Relaxed structures: Mn3GaVSe8

One point defect at a time was put into Mn3GaVSe8: Ga-on-Mn antisite; Se vacancy (next to 1 Ga and 3 Mn). The perfect cell has 26 atoms. Its lattice was held, and the atoms relaxed.

A neutral Ga-on-Mn antisite in Mn3GaVSe8 (R3m), 26-atom cell, spin-polarized, relaxed in PBEsol (doubtful):
26
Lattice="3.5659 6.1764 0 7.1318 0 0 0 -4.1176 -11.2351" pbc="T T T"
Mn 7.123 -2.227 -11.228
Mn 5.181 1.126 -11.224
Mn 9.056 1.121 -11.228
Se 7.115 0.01 -10.095
Se 5.283 -3.05 -9.981
Se 1.887 -3.031 -10.042
Se 3.568 -0.118 -10.042
V 3.609 2.034 -9.093
Ga 7.153 -0.012 -7.71
Se 7.288 -2.332 -7.181
Se 9.229 1.031 -7.181
Se 3.538 -2.043 -7.141
Se 5.155 1.141 -7.055
Ga 8.851 3.125 -5.714
Mn 3.545 -0.21 -5.605
Mn 5.52 3.211 -5.605
Se 3.656 2.007 -4.454
Se 1.625 -0.938 -4.424
Se 5.372 -0.954 -4.306
Se 7.079 2.001 -4.306
V 7.016 4.184 -3.389
Ga 3.528 2.081 -2.069
Se 7.119 0.007 -1.467
Se 8.642 3.246 -1.473
Se 3.53 -0.234 -1.431
Se 5.533 3.237 -1.431

A neutral Se vacancy (next to 1 Ga and 3 Mn) in Mn3GaVSe8 (R3m), 26-atom cell, spin-polarized, relaxed in PBEsol (doubtful):
{"group": "R3m", "cell": {"a": 7.132, "c": 33.705}, "sites": [["Ga", "3a", 0, 0, 0.2501], ["Ga", "3a", 0, 0, 0.7745], ["Mn", "9b", 0.179, 0.358, 0.6663], ["Mn", "9b", 0.1908, 0.3815, 0.1672], ["Se", "3a", 0, 0, 0.4517], ["Se", "3a", 0, 0, 0.7017], ["Se", "3a", 0, 0, 0.9559], ["Se", "9b", 0.1742, 0.3484, 0.0368], ["Se", "9b", 0.1758, 0.3517, 0.5386], ["Se", "9b", 0.1836, 0.3671, 0.2885], ["Se", "9b", 0.19, 0.38, 0.7937], ["V", "3a", 0, 0, 0.0661], ["V", "3a", 0, 0, 0.5669]]}
